Relaxed structures from a DFT study of Se on Ti's site at the I2 stacking fault on (0001) in Ti (P63/mmc)

They can include metastable forms and reference structures, such as a clean host or a free molecule. Learned potentials proposed many of the starting structures, and made any amorphous part.

A guest at one site (SeTi119), relaxed in r2SCAN:
120
Lattice="8.8077 -5.0851 0 0 10.1703 0 -1.468 -0.8475 23.2781" pbc="T T T"
Ti 5.884 -3.397 2.278
Ti 1.475 -0.853 2.287
Ti 7.325 -0.856 2.285
Ti 4.404 -0.832 2.286
Ti -0.001 1.704 2.287
Ti 2.923 1.688 2.278
Ti 5.885 1.686 2.284
Ti 1.481 4.23 2.286
Ti 7.331 4.233 2.288
Ti 4.403 4.253 2.284
Ti 0 6.794 2.278
Ti 2.922 6.772 2.285
Ti 4.395 -2.538 4.58
Ti 7.343 -2.547 4.611
Ti 0 0 4.606
Ti 2.93 -0.001 4.613
Ti 5.871 0 4.62
Ti 1.464 2.538 4.613
Ti 4.412 2.547 4.579
Ti 7.341 2.547 4.612
Ti -0.001 5.075 4.58
Ti 2.935 5.085 4.62
Ti 5.876 5.084 4.612
Ti 1.466 7.633 4.611
Ti 5.815 -3.359 6.896
Ti 7.35 -0.87 6.929
Ti 1.431 -0.828 6.936
Ti 4.378 -0.848 6.93
Ti -0.002 1.654 6.936
Ti 2.992 1.727 6.896
Ti 5.884 1.716 6.93
Ti 1.455 4.215 6.93
Ti 4.428 4.238 6.93
Ti 7.372 4.257 6.935
Ti -0.001 6.715 6.896
Ti 2.922 6.801 6.929
Ti 7.349 -2.57 9.25
Ti 1.449 7.649 9.25
Ti 4.406 -2.545 9.275
Se 0 0 9.303
Ti 2.903 0.004 9.251
Ti 5.871 0 9.257
Ti 1.455 2.512 9.251
Ti 4.401 2.541 9.275
Ti 7.359 2.568 9.251
Ti -0.001 5.088 9.275
Ti 2.935 5.085 9.257
Ti 5.903 5.09 9.251
Ti 7.35 -4.242 11.594
Ti 5.915 -1.702 11.603
Ti 1.461 0.843 11.596
Ti 4.376 0.817 11.602
Ti 7.328 0.888 11.603
Ti 2.896 3.381 11.602
Ti 4.432 5.902 11.603
Ti 1.484 5.974 11.603
Ti 0.001 8.487 11.594
Ti 3.005 -1.733 11.656
Ti 5.806 3.352 11.657
Ti 0.002 3.469 11.656
Ti 5.89 -3.4 13.921
Ti 1.465 -0.846 13.917
Ti 0 1.692 13.917
Ti 2.921 1.686 13.924
Ti 7.345 4.241 13.918
Ti 0 6.801 13.921
Ti 4.416 -0.852 13.957
Ti 7.341 -0.834 13.96
Ti 5.863 1.687 13.958
Ti 1.47 4.25 13.957
Ti 4.393 4.234 13.958
Ti 2.948 6.774 13.96
Ti 7.343 -4.236 16.267
Ti 2.929 -1.687 16.288
Ti 5.868 -1.7 16.277
Ti 1.464 0.845 16.266
Ti 4.405 0.849 16.278
Ti 7.344 0.851 16.277
Ti 0.004 3.38 16.288
Ti 2.938 3.39 16.278
Ti 5.877 3.393 16.287
Ti 1.462 5.932 16.277
Ti 4.409 5.935 16.277
Ti 0.003 8.477 16.267
Ti 5.874 -3.391 18.59
Ti 1.467 -0.846 18.596
Ti 4.404 -0.848 18.596
Ti 7.341 -0.848 18.589
Ti 0.001 1.693 18.596
Ti 2.934 1.694 18.585
Ti 5.872 1.696 18.595
Ti 1.468 4.238 18.596
Ti 4.404 4.237 18.595
Ti 7.341 4.238 18.59
Ti 0.001 6.782 18.59
Ti 2.936 6.781 18.589
Ti 7.339 -4.244 20.917
Ti 2.936 -1.702 20.921
Ti 5.877 -1.692 20.918
Ti 7.34 0.841 20.916
Ti 1.474 0.851 20.916
Ti 4.398 0.85 20.918
Ti -0.006 3.394 20.921
Ti 2.935 3.383 20.918
Ti 5.877 3.393 20.922
Ti 1.473 5.936 20.918
Ti 4.398 5.936 20.916
Ti -0.006 8.478 20.917
Ti 5.872 -3.391 23.231
Ti 1.468 -0.848 23.234
Ti 4.404 -0.848 23.235
Ti 7.339 -0.847 23.246
Ti -0.001 1.695 23.234
Ti 2.936 1.695 23.244
Ti 5.871 1.694 23.233
Ti 1.468 4.238 23.235
Ti 4.403 4.238 23.233
Ti 7.34 4.238 23.243
Ti 0 6.78 23.231
Ti 2.936 6.78 23.246

A guest at one site (SeTi119), relaxed in r2SCAN:
120
Lattice="8.8077 -5.0851 0 0 10.1703 0 -1.468 -0.8475 23.2781" pbc="T T T"
Ti 5.872 -3.39 2.297
Ti 7.348 -0.852 2.276
Ti 1.478 -0.838 2.292
Ti 4.393 -0.838 2.29
Ti 0.014 1.699 2.292
Ti 2.936 1.695 2.298
Ti 5.86 1.699 2.291
Ti 1.471 4.224 2.29
Ti 4.401 4.225 2.291
Ti 7.331 4.232 2.275
Ti 0 6.781 2.297
Ti 2.936 6.79 2.276
Ti 7.37 -2.56 4.595
Ti 4.404 -2.508 4.593
Ti -0.058 -0.034 4.577
Ti 2.936 0.033 4.609
Ti 5.928 -0.033 4.578
Ti 1.496 2.526 4.609
Ti 4.375 2.526 4.608
Ti 7.309 2.525 4.594
Ti 0.03 5.068 4.593
Ti 5.841 5.067 4.594
Ti 2.935 5.15 4.578
Ti 1.468 7.663 4.595
Ti 5.871 -3.39 6.915
Ti 7.383 -0.873 6.931
Ti 1.421 -0.823 6.918
Ti 4.448 -0.825 6.917
Ti -0.003 1.643 6.918
Ti 5.871 1.642 6.916
Ti 7.294 4.211 6.93
Ti 1.51 4.265 6.917
Ti 4.358 4.263 6.916
Ti -0.001 6.779 6.915
Ti 2.935 6.831 6.931
Se 2.935 1.694 6.967
Ti 2.936 0.009 9.244
Ti 1.475 2.538 9.244
Ti 4.395 2.537 9.244
Ti 7.367 -2.577 9.268
Ti 4.419 -2.502 9.268
Ti -0.077 -0.044 9.295
Ti 5.945 -0.044 9.295
Ti 7.31 2.507 9.267
Ti 0.043 5.078 9.268
Ti 5.826 5.077 9.267
Ti 2.935 5.171 9.295
Ti 1.451 7.669 9.268
Ti 7.326 -4.245 11.629
Ti 2.936 -1.674 11.578
Ti 5.886 -1.702 11.63
Ti 1.466 0.847 11.562
Ti 4.405 0.847 11.56
Ti 7.354 0.84 11.63
Ti 0.018 3.38 11.578
Ti 2.936 3.391 11.56
Ti 5.855 3.381 11.578
Ti 1.469 5.948 11.63
Ti 4.404 5.948 11.63
Ti -0.013 8.467 11.629
Ti 1.469 -0.841 13.939
Ti 4.403 -0.84 13.939
Ti 0.006 1.693 13.939
Ti 2.937 1.696 13.92
Ti 5.866 1.692 13.94
Ti 1.474 4.233 13.939
Ti 4.399 4.234 13.94
Ti 5.873 -3.39 13.968
Ti 7.353 -0.854 13.954
Ti 7.329 4.231 13.953
Ti 0 6.781 13.968
Ti 2.937 6.795 13.954
Ti 7.344 -4.237 16.283
Ti 2.936 -1.694 16.275
Ti 5.871 -1.692 16.282
Ti 1.471 0.849 16.27
Ti 4.402 0.85 16.271
Ti 7.337 0.848 16.283
Ti 0.001 3.39 16.275
Ti 2.937 3.387 16.271
Ti 5.872 3.39 16.273
Ti 1.47 5.93 16.282
Ti 4.403 5.93 16.283
Ti 0.003 8.479 16.283
Ti 5.872 -3.388 18.598
Ti 1.469 -0.844 18.594
Ti 4.405 -0.846 18.592
Ti 7.34 -0.849 18.596
Ti 0.003 1.694 18.594
Ti 2.935 1.695 18.593
Ti 5.87 1.697 18.593
Ti 1.47 4.238 18.592
Ti 4.405 4.236 18.593
Ti 7.337 4.236 18.595
Ti 0.002 6.779 18.598
Ti 2.934 6.781 18.596
Ti 7.34 -4.237 20.919
Ti 2.936 -1.695 20.917
Ti 5.871 -1.694 20.923
Ti 1.468 0.848 20.917
Ti 4.405 0.848 20.917
Ti 7.34 0.849 20.92
Ti 0 3.39 20.917
Ti 2.937 3.391 20.917
Ti 5.873 3.391 20.922
Ti 1.468 5.931 20.923
Ti 4.405 5.932 20.92
Ti 0.001 8.475 20.919
Ti 2.942 -3.387 23.239
Ti 5.872 -3.397 23.24
Ti -1.462 -0.844 23.237
Ti 1.468 -0.848 23.241
Ti 4.398 -0.844 23.236
Ti 0 1.696 23.241
Ti 2.937 1.696 23.241
Ti 5.872 1.688 23.239
Ti -1.462 4.241 23.239
Ti 1.468 4.231 23.236
Ti 4.398 4.241 23.239
Ti -0.006 6.784 23.24

A guest at one site (SeTi119), relaxed in r2SCAN:
120
Lattice="8.8077 -5.0851 0 0 10.1703 0 -1.468 -0.8475 23.2781" pbc="T T T"
Ti 5.818 -3.359 2.259
Ti 7.341 -0.891 2.288
Ti 1.439 -0.831 2.279
Ti 4.366 -0.827 2.289
Ti -0.001 1.662 2.279
Ti 2.99 1.726 2.259
Ti 5.909 1.717 2.289
Ti 1.467 4.195 2.289
Ti 4.442 4.259 2.289
Ti 7.368 4.254 2.278
Ti 0 6.718 2.259
Ti 2.899 6.802 2.288
Ti 7.316 -2.588 4.593
Ti 4.38 -2.53 4.594
Se 0 0 4.606
Ti 2.906 0.043 4.594
Ti 5.871 -0.001 4.593
Ti 1.49 2.496 4.594
Ti 7.392 2.548 4.594
Ti 4.427 2.556 4.594
Ti -0.001 5.058 4.594
Ti 2.935 5.085 4.593
Ti 5.902 5.128 4.594
Ti 1.417 7.63 4.593
Ti 5.811 -3.357 6.95
Ti 7.343 -0.893 6.917
Ti 1.44 -0.833 6.923
Ti 4.362 -0.83 6.916
Ti -0.001 1.664 6.923
Ti 2.995 1.729 6.949
Ti 5.907 1.72 6.916
Ti 1.462 4.192 6.916
Ti 4.444 4.256 6.916
Ti 7.365 4.252 6.925
Ti -0.001 6.711 6.95
Ti 2.898 6.806 6.917
Ti 5.87 -0.001 9.23
Ti 2.934 5.084 9.23
Ti 7.348 -2.55 9.254
Ti 4.396 -2.539 9.264
Ti -0.001 -0.001 9.254
Ti 2.924 -0.005 9.253
Ti 1.458 2.535 9.253
Ti 4.409 2.546 9.264
Ti 7.339 2.552 9.254
Ti -0.001 5.077 9.264
Ti 5.88 5.08 9.254
Ti 1.466 7.639 9.254
Ti 7.339 -4.237 11.61
Ti 2.932 -1.69 11.616
Ti 5.87 -1.69 11.601
Ti 1.469 0.848 11.61
Ti 4.412 0.849 11.601
Ti 7.338 0.842 11.602
Ti 0.003 3.384 11.616
Ti 2.941 3.396 11.601
Ti 5.878 3.394 11.617
Ti 1.471 5.928 11.601
Ti 4.399 5.934 11.602
Ti 0 8.474 11.61
Ti 5.871 -3.389 13.943
Ti 4.406 -0.846 13.946
Ti 7.339 -0.847 13.945
Ti 2.938 1.696 13.941
Ti 5.873 1.693 13.946
Ti 1.47 4.239 13.946
Ti 4.403 4.239 13.946
Ti 7.342 4.239 13.95
Ti 0.001 6.779 13.943
Ti 2.936 6.779 13.945
Ti 1.468 -0.846 13.951
Ti 0.001 1.695 13.951
Ti 7.34 -4.238 16.282
Ti 2.938 -1.698 16.283
Ti 5.875 -1.693 16.279
Ti 1.471 0.849 16.281
Ti 4.402 0.848 16.279
Ti 7.341 0.847 16.278
Ti -0.001 3.394 16.283
Ti 2.935 3.388 16.279
Ti 5.873 3.391 16.283
Ti 1.471 5.935 16.279
Ti 4.404 5.933 16.278
Ti 0 8.476 16.282
Ti 5.87 -3.389 18.594
Ti 1.47 -0.847 18.596
Ti 4.404 -0.847 18.596
Ti 7.34 -0.847 18.6
Ti 0.001 1.697 18.596
Ti 2.937 1.695 18.599
Ti 5.871 1.693 18.595
Ti 1.468 4.238 18.596
Ti 4.402 4.238 18.595
Ti 7.34 4.237 18.596
Ti 0.001 6.778 18.594
Ti 2.936 6.78 18.6
Ti 7.34 -4.234 20.921
Ti 2.938 -1.689 20.925
Ti 5.865 -1.696 20.924
Ti 1.463 0.845 20.92
Ti 4.409 0.842 20.924
Ti 7.34 0.854 20.919
Ti 0.007 3.389 20.925
Ti 2.934 3.397 20.924
Ti 5.869 3.388 20.923
Ti 1.464 5.927 20.924
Ti 4.41 5.929 20.919
Ti 0.004 8.474 20.921
Ti 5.88 -3.398 23.245
Ti 1.457 -0.85 23.247
Ti 7.34 -0.861 23.235
Ti -0.008 1.687 23.247
Ti 2.948 1.702 23.236
Ti 5.875 1.705 23.246
Ti 4.414 4.235 23.246
Ti 7.34 4.238 23.243
Ti -0.003 6.791 23.245
Ti 2.924 6.787 23.235
Ti 4.404 -0.848 23.261
Ti 1.468 4.237 23.261

A guest at one site (SeTi119), relaxed in r2SCAN:
120
Lattice="8.8077 -5.0851 0 0 10.1703 0 -1.468 -0.8475 23.2781" pbc="T T T"
Ti 5.871 -3.39 2.28
Ti 7.361 -0.859 2.279
Ti 1.447 -0.799 2.28
Ti 4.423 -0.801 2.28
Ti 0.032 1.653 2.28
Se 2.935 1.695 2.278
Ti 5.837 1.653 2.279
Ti 1.518 4.231 2.28
Ti 4.35 4.229 2.279
Ti 7.318 4.225 2.279
Ti 0 6.779 2.28
Ti 2.936 6.804 2.279
Ti 7.378 -2.563 4.584
Ti 4.402 -2.499 4.585
Ti -0.056 -0.032 4.617
Ti 2.936 0.032 4.595
Ti 5.926 -0.032 4.618
Ti 1.496 2.526 4.595
Ti 4.376 2.526 4.596
Ti 7.3 2.521 4.583
Ti 0.036 5.062 4.585
Ti 2.935 5.148 4.618
Ti 5.833 5.062 4.583
Ti 1.469 7.671 4.584
Ti 5.871 -3.391 6.899
Ti 7.35 -0.855 6.922
Ti 1.476 -0.84 6.915
Ti 4.393 -0.84 6.916
Ti 0.01 1.698 6.915
Ti 2.935 1.694 6.915
Ti 5.861 1.698 6.916
Ti 1.47 4.225 6.916
Ti 4.401 4.227 6.916
Ti 7.327 4.23 6.922
Ti -0.001 6.78 6.899
Ti 2.934 6.793 6.922
Ti 4.406 -2.549 9.255
Ti 7.333 -2.543 9.255
Ti 0.003 0.002 9.265
Ti 2.936 0 9.262
Ti 5.866 0.002 9.265
Ti 1.468 2.543 9.262
Ti 4.403 2.542 9.261
Ti 7.345 2.541 9.256
Ti -0.004 5.09 9.255
Ti 2.935 5.079 9.265
Ti 5.874 5.09 9.256
Ti 1.464 7.622 9.255
Ti 7.34 -4.236 11.607
Ti 2.937 -1.696 11.608
Ti 5.872 -1.695 11.607
Ti 1.468 0.848 11.614
Ti 4.405 0.848 11.615
Ti 7.34 0.848 11.609
Ti -0.001 3.391 11.608
Ti 2.937 3.391 11.615
Ti 5.875 3.392 11.608
Ti 1.468 5.933 11.607
Ti 4.405 5.933 11.609
Ti 0.002 8.475 11.607
Ti 5.873 -3.388 13.949
Ti 1.47 -0.848 13.95
Ti 4.405 -0.849 13.948
Ti 7.338 -0.847 13.949
Ti 0.001 1.697 13.95
Ti 5.874 1.698 13.95
Ti 1.467 4.239 13.948
Ti 4.408 4.238 13.95
Ti 7.341 4.239 13.947
Ti 0.002 6.78 13.949
Ti 2.935 6.778 13.949
Ti 2.937 1.695 13.953
Ti 7.339 -4.237 16.282
Ti 2.937 -1.696 16.281
Ti 5.873 -1.694 16.286
Ti 1.468 0.848 16.28
Ti 4.407 0.847 16.282
Ti 7.341 0.848 16.284
Ti 0 3.392 16.281
Ti 2.937 3.393 16.282
Ti 5.873 3.391 16.285
Ti 1.469 5.934 16.286
Ti 4.405 5.934 16.284
Ti 0 8.474 16.282
Ti 5.87 -3.395 18.602
Ti 1.468 -0.85 18.598
Ti 4.399 -0.845 18.595
Ti 7.343 -0.842 18.602
Ti -0.002 1.697 18.598
Ti 2.938 1.696 18.598
Ti 5.875 1.69 18.602
Ti 1.468 4.233 18.595
Ti 4.401 4.243 18.602
Ti 7.344 4.24 18.595
Ti -0.005 6.781 18.602
Ti 2.942 6.781 18.602
Ti 7.351 -4.235 20.928
Ti 2.928 -1.686 20.928
Ti 5.884 -1.702 20.92
Ti 1.468 0.847 20.925
Ti 4.395 0.85 20.928
Ti 7.34 0.848 20.946
Ti 0.003 3.379 20.928
Ti 2.933 3.381 20.928
Ti 5.859 3.382 20.919
Ti 1.468 5.947 20.92
Ti 4.405 5.933 20.946
Ti 0.008 8.484 20.928
Ti 5.912 -3.412 23.245
Ti 2.935 -3.345 23.244
Ti 4.458 -0.879 23.213
Ti 1.468 -0.814 23.235
Ti 0.029 1.678 23.235
Ti 2.908 1.679 23.233
Ti 5.832 1.673 23.245
Ti -1.429 4.214 23.244
Ti 4.365 4.215 23.245
Ti 7.284 4.206 23.212
Ti 1.468 4.3 23.213
Ti 0.001 6.826 23.245

A guest at one site (SeTi119), relaxed in r2SCAN:
120
Lattice="8.8077 -5.0851 0 0 10.1703 0 -1.468 -0.8475 23.2781" pbc="T T T"
Ti 5.816 -3.358 2.302
Ti 7.341 -0.892 2.27
Ti 1.439 -0.832 2.28
Ti 4.365 -0.828 2.269
Ti -0.001 1.663 2.28
Ti 2.992 1.727 2.303
Ti 5.909 1.718 2.269
Ti 1.466 4.194 2.269
Ti 4.442 4.258 2.269
Ti 7.367 4.253 2.282
Ti 0 6.716 2.302
Ti 2.899 6.803 2.27
Ti 7.345 -2.551 4.583
Ti 4.389 -2.535 4.594
Ti 0 0 4.586
Ti 2.926 -0.002 4.582
Ti 5.87 0 4.566
Ti 1.461 2.535 4.582
Ti 7.342 2.549 4.582
Ti 4.418 2.55 4.594
Ti -0.001 5.069 4.594
Ti 2.935 5.084 4.566
Ti 5.879 5.084 4.582
Ti 1.463 7.636 4.583
Ti 5.877 -3.394 6.925
Ti 1.471 -0.851 6.92
Ti 4.406 -0.84 6.92
Ti 7.33 -0.849 6.92
Ti -0.001 1.699 6.92
Ti 2.928 1.691 6.924
Ti 5.876 1.688 6.92
Ti 1.476 4.236 6.92
Ti 4.399 4.245 6.92
Ti 7.335 4.235 6.919
Ti -0.001 6.786 6.925
Ti 2.93 6.773 6.92
Ti 4.405 -2.544 9.258
Ti 7.339 -2.542 9.263
Ti -0.001 -0.001 9.262
Ti 2.937 -0.001 9.262
Ti 5.871 -0.001 9.262
Ti 1.468 2.544 9.262
Ti 4.399 2.54 9.258
Ti 7.337 2.541 9.262
Ti -0.001 5.087 9.258
Ti 2.935 5.085 9.262
Ti 5.869 5.084 9.262
Ti 1.468 7.627 9.263
Ti 7.341 -4.238 11.612
Ti 2.938 -1.697 11.612
Ti 5.873 -1.694 11.612
Ti 1.468 0.848 11.609
Ti 4.403 0.85 11.612
Ti 7.342 0.848 11.611
Ti 0 3.393 11.612
Ti 2.937 3.389 11.612
Ti 5.873 3.391 11.613
Ti 1.47 5.933 11.612
Ti 4.405 5.934 11.611
Ti 0.001 8.477 11.612
Ti 5.872 -3.389 13.95
Ti 7.341 4.238 13.947
Ti 0.001 6.779 13.95
Ti 1.47 -0.846 13.95
Ti 4.405 -0.847 13.952
Ti 7.34 -0.847 13.954
Ti 0.002 1.696 13.95
Ti 2.937 1.696 13.954
Ti 5.872 1.694 13.95
Ti 1.469 4.238 13.952
Ti 4.402 4.238 13.95
Ti 2.936 6.78 13.954
Ti 7.341 -4.234 16.285
Ti 2.939 -1.688 16.288
Ti 5.866 -1.696 16.288
Ti 1.464 0.845 16.283
Ti 4.409 0.842 16.288
Ti 7.341 0.854 16.282
Ti 0.008 3.389 16.288
Ti 2.934 3.398 16.288
Ti 5.87 3.389 16.285
Ti 1.464 5.928 16.288
Ti 4.41 5.93 16.282
Ti 0.004 8.474 16.285
Ti 5.88 -3.399 18.606
Ti 1.457 -0.85 18.606
Ti 7.34 -0.861 18.595
Ti 4.404 -0.848 18.622
Ti -0.008 1.687 18.606
Ti 2.949 1.702 18.595
Ti 5.875 1.705 18.606
Ti 1.468 4.237 18.622
Ti 4.414 4.235 18.606
Ti 7.341 4.238 18.601
Ti -0.003 6.792 18.606
Ti 2.924 6.788 18.595
Ti 7.34 -4.272 20.917
Ti 2.896 -1.674 20.928
Ti 5.873 -1.74 20.927
Ti 7.34 0.784 20.896
Ti 1.524 0.88 20.896
Ti 4.442 0.871 20.928
Ti -0.002 3.346 20.928
Ti 2.976 3.411 20.928
Ti 5.901 3.407 20.916
Ti 1.43 5.956 20.927
Ti 4.349 5.964 20.896
Ti -0.03 8.492 20.917
Ti 5.852 -3.437 23.235
Ti 7.339 -0.872 23.234
Ti 1.436 -0.805 23.235
Ti 4.404 -0.848 23.234
Ti 0.021 1.646 23.235
Ti 2.957 1.707 23.234
Ti 5.926 1.704 23.235
Ti 1.468 4.238 23.234
Se 7.34 4.238 23.238
Ti 4.439 4.28 23.235
Ti -0.051 6.786 23.235
Ti 2.914 6.792 23.234
